Relaxed surfaces of PaOI3 (C2/m)

Miller indices refer to the conventional cell with roughly a = 18.3 Å, b = 4.1 Å, c = 10.4 Å, beta = 118.7°. A slab's termination, or an adsorbate's site, needn't be the most stable one. Unless it was free, the lattice is the bulk crystal's, which may come from another functional.

A (100) slab (12 I, 4 O and 4 Pa atoms), relaxed in r2SCAN+rVV10:
20
Lattice="4.0854 0 0 0 10.3489 0 0 0 30.344" pbc="T T F"
I 0 2.186 7.763
I 2.043 5.554 8.978
I 2.043 9.54 9.827
Pa 0 1.486 10.569
O 2.043 2.29 10.824
O 0 3.626 11.396
Pa 2.043 4.429 11.647
I 0 6.716 12.407
I 0 0.351 13.234
I 2.043 3.74 14.463
I 2.043 8.089 15.881
I 0 1.129 17.11
I 0 5.113 17.937
Pa 2.043 7.4 18.697
O 0 8.203 18.948
O 2.043 9.539 19.52
Pa 0 10.343 19.775
I 2.043 2.289 20.517
I 2.043 6.275 21.366
I 0 9.643 22.581

A (001) slab (12 I, 4 O and 4 Pa atoms), relaxed in r2SCAN+rVV10:
20
Lattice="4.0854 0 0 -2.0427 9.2442 0 0 0 32.4252" pbc="T T F"
I 0 1.53 7.722
I 2.042 4.738 9.425
Pa 2.042 1.925 10.106
I -0.001 8.286 10.344
O 0 2.068 10.933
O 2.042 2.208 12.382
I 0 5.241 12.966
Pa 0 2.356 13.211
I 2.043 8.796 13.937
I 2.042 2.778 15.585
I 0 6.467 16.84
I 0 0.449 18.488
Pa 2.043 6.888 19.214
I 2.042 4.003 19.459
O 0 7.036 20.043
O 2.043 7.176 21.492
I 2.043 0.958 22.081
Pa 0 7.32 22.319
I 0.001 4.506 23.001
I 2.043 7.714 24.703

A (60-1) slab (24 I, 8 O and 8 Pa atoms), relaxed in r2SCAN+rVV10:
40
Lattice="4.0854 0 0 2.0427 27.8209 0 0 0 30.5391" pbc="T T F"
I 4.085 2.406 7.742
I 2.043 6.001 7.936
I 2.043 0.124 10.566
Pa 4.085 2.537 10.631
O 2.043 3.379 10.663
O 4.086 4.828 10.789
Pa 2.043 5.667 10.81
I 4.086 8.079 10.9
I 2.043 20.223 10.859
I 4.086 23.81 10.885
I 4.085 2.19 13.506
I 2.043 5.781 13.708
I 4.086 17.998 13.709
Pa 2.043 20.412 13.745
O 4.086 21.251 13.765
O 2.043 22.705 13.753
Pa 4.086 23.547 13.77
I 2.043 25.957 13.801
I 2.043 10.214 13.884
I 4.085 13.813 13.907
I 2.043 20.153 16.632
I 4.085 8.01 16.738
I 4.086 23.752 16.655
I 2.042 0.365 16.831
Pa 2.043 10.42 16.77
O 4.085 11.261 16.786
O 2.043 12.715 16.774
Pa 4.085 13.554 16.794
I 2.043 15.968 16.831
I 4.086 3.956 17.033
I 2.042 25.888 19.639
Pa 2.042 0.479 19.729
O 4.085 1.317 19.75
I 2.043 10.157 19.654
I 4.085 13.743 19.68
O 2.043 2.767 19.876
Pa 4.086 3.608 19.908
I 2.043 6.021 19.973
I 2.042 0.145 22.603
I 4.086 3.739 22.797

A (201) slab (18 I, 6 O and 6 Pa atoms), relaxed in r2SCAN+rVV10:
30
Lattice="4.0854 0 0 2.0427 16.8622 0 0 0 32.1061" pbc="T T F"
I 4.085 1.574 7.749
I 4.085 14.818 8.094
Pa 2.042 16.462 9.863
I 2.043 3.934 10.434
O 2.042 0.18 10.473
O 4.085 1.076 11.62
I 2.042 14.178 11.638
Pa 2.042 1.659 12.227
I 4.085 10.665 12.743
I 2.043 7.043 13.104
I 4.085 3.299 13.995
I 4.085 16.565 14.367
Pa 4.085 8.694 14.864
O 2.043 9.271 15.477
I 2.043 13.019 15.461
I 4.085 6.41 16.645
O 4.085 10.159 16.629
Pa 2.043 10.736 17.242
I 2.043 2.864 17.74
I 2.043 16.13 18.111
I 4.085 12.387 19.002
I 2.043 8.764 19.363
Pa 2.043 0.908 19.879
O 4.086 1.491 20.486
I 4.086 5.252 20.468
O 2.043 2.387 21.633
I 4.086 15.495 21.672
Pa 4.086 2.967 22.243
I 2.043 4.611 24.013
I 4.086 0.993 24.357

A (101) slab (24 I, 8 O and 8 Pa atoms), relaxed in r2SCAN+rVV10:
40
Lattice="4.0854 0 0 0 25.1492 0 0 0 32.3522" pbc="T T F"
I 0 14.138 7.715
I 2.043 17.753 8.098
Pa 2.043 15.397 9.776
O 0 15.846 10.489
I 2.043 5.528 11.043
I 2.043 12.806 11.062
I 0 19.535 11.195
I 0 9.145 11.436
O 2.043 16.497 11.791
Pa 0 16.949 12.501
Pa 0 6.781 13.109
O 2.043 7.224 13.824
I 0 14.608 14.211
I 0 4.185 14.385
I 0 22.051 14.453
I 2.043 10.905 14.562
I 2.043 18.207 14.559
I 2.043 0.525 14.819
O 0 7.866 15.13
Pa 2.043 8.31 15.846
Pa 2.043 23.322 16.506
O 0 23.766 17.222
I 2.043 5.958 17.533
I 2.043 13.425 17.793
I 2.043 20.727 17.79
I 0 9.581 17.899
I 0 2.298 17.967
I 0 17.024 18.142
O 2.043 24.408 18.528
Pa 0 24.851 19.243
Pa 0 14.683 19.851
O 2.043 15.135 20.561
I 0 22.487 20.916
I 0 12.097 21.157
I 2.043 0.955 21.309
I 2.043 18.826 21.29
O 0 15.786 21.863
Pa 2.043 16.235 22.576
I 2.043 13.879 24.254
I 0 17.494 24.637

A (40-1) slab (18 I, 6 O and 6 Pa atoms), relaxed in r2SCAN+rVV10:
30
Lattice="4.0854 0 0 2.0427 18.1739 0 0 0 30.8396" pbc="T T F"
I 4.086 5.614 7.737
I 2.043 2.038 8.115
I 2.043 8.142 10.322
Pa 4.086 5.748 10.626
O 2.043 4.916 10.74
O 4.085 3.464 10.841
Pa 2.043 2.628 10.946
I 4.086 0.233 11.265
I 2.043 14.308 12.262
I 4.085 10.763 12.886
I 4.086 6.342 13.466
I 2.043 2.748 13.838
I 4.086 16.946 14.759
Pa 2.044 14.566 15.149
O 4.086 13.736 15.283
O 2.042 12.307 15.557
Pa 4.085 11.477 15.691
I 2.043 9.097 16.081
I 2.042 5.12 17.001
I 4.085 1.527 17.374
I 2.043 15.279 17.953
I 4.085 11.734 18.577
I 4.085 7.636 19.575
Pa 2.043 5.241 19.894
O 4.086 4.405 19.999
O 2.042 2.953 20.099
Pa 4.085 2.121 20.213
I 4.085 17.901 20.517
I 2.043 5.831 22.724
I 4.085 2.255 23.103

A (20-1) slab (12 I, 4 O and 4 Pa atoms), relaxed in r2SCAN+rVV10:
20
Lattice="4.0854 0 0 2.0427 10.0386 0 0 0 30.5588" pbc="T T F"
I 4.085 8.776 7.728
I 4.085 2.195 8.823
I 2.043 5.784 9.752
Pa 2.043 0.221 10.212
O 2.043 9.585 10.713
O 4.085 8.334 11.457
Pa 2.043 7.657 11.959
I 2.043 2.078 12.439
I 4.085 5.702 13.371
I 2.043 9.134 14.449
I 4.085 2.69 16.11
I 2.043 6.121 17.188
I 4.086 9.746 18.12
Pa 4.085 4.167 18.6
O 2.043 3.49 19.102
O 4.085 2.239 19.845
Pa 2.043 1.564 20.347
I 4.085 6.04 20.807
I 2.043 9.629 21.735
I 2.043 3.048 22.831

A (20-3) slab (24 I, 8 O and 8 Pa atoms), relaxed in r2SCAN+rVV10:
40
Lattice="4.0854 0 0 -2.0427 24.5123 0 0 0 33.5489" pbc="T T F"
I 0 4.48 7.736
I 2.043 1.199 9.3
Pa 2.043 3.979 10.101
I 2.043 6.85 10.486
O 0 3.813 10.922
I 2.043 13.182 11.21
O 2.043 3.466 12.333
I 0 9.875 12.661
I 0 0.425 12.811
Pa 0 3.298 13.16
Pa 0 12.625 13.562
I 0 6.074 13.976
I 0 15.483 14.012
O 2.043 12.435 14.381
I 0 21.773 14.593
I 2.043 2.828 15.524
O 0 12.047 15.783
I 2.043 18.48 16.06
I 2.043 8.998 16.183
Pa 2.043 11.865 16.605
Pa 2.043 21.234 16.944
I 2.043 24.101 17.366
I 2.043 14.619 17.489
O 0 21.052 17.766
I 0 5.759 18.025
I 0 11.325 18.956
O 2.043 20.663 19.168
I 0 17.616 19.537
I 2.043 2.512 19.573
Pa 0 20.474 19.987
Pa 2.043 5.289 20.389
I 2.043 8.161 20.738
I 0 23.224 20.888
O 0 5.12 21.216
I 2.043 19.917 22.339
O 2.043 4.773 22.627
I 0 1.737 23.063
Pa 0 4.607 23.447
I 0 7.388 24.249
I 2.043 4.106 25.813

A (10-1) slab (18 I, 6 O and 6 Pa atoms), relaxed in r2SCAN+rVV10:
30
Lattice="4.0854 0 0 0 16.2898 0 0 0 33.0546" pbc="T T F"
I 0 5.903 7.734
I 2.043 2.367 8.578
Pa 2.043 4.919 9.942
O 0 4.585 10.709
I 2.043 7.646 10.919
I 0 0.876 11.857
O 2.043 3.952 12.018
Pa 0 3.615 12.791
I 2.043 13.672 12.925
I 0 10.151 13.682
I 0 6.162 14.166
I 2.043 2.664 15.006
Pa 0 12.665 15.116
O 2.043 12.322 15.884
I 0 15.386 16.115
I 2.043 8.579 16.94
O 0 11.643 17.17
Pa 2.043 11.3 17.939
I 0 5.011 18.049
I 2.043 1.513 18.889
I 2.043 13.813 19.373
I 0 10.292 20.13
Pa 2.043 4.06 20.263
O 0 3.722 21.036
I 2.043 6.799 21.198
I 0 0.029 22.136
O 2.043 3.09 22.346
Pa 0 2.755 23.113
I 0 5.308 24.476
I 2.043 1.771 25.32
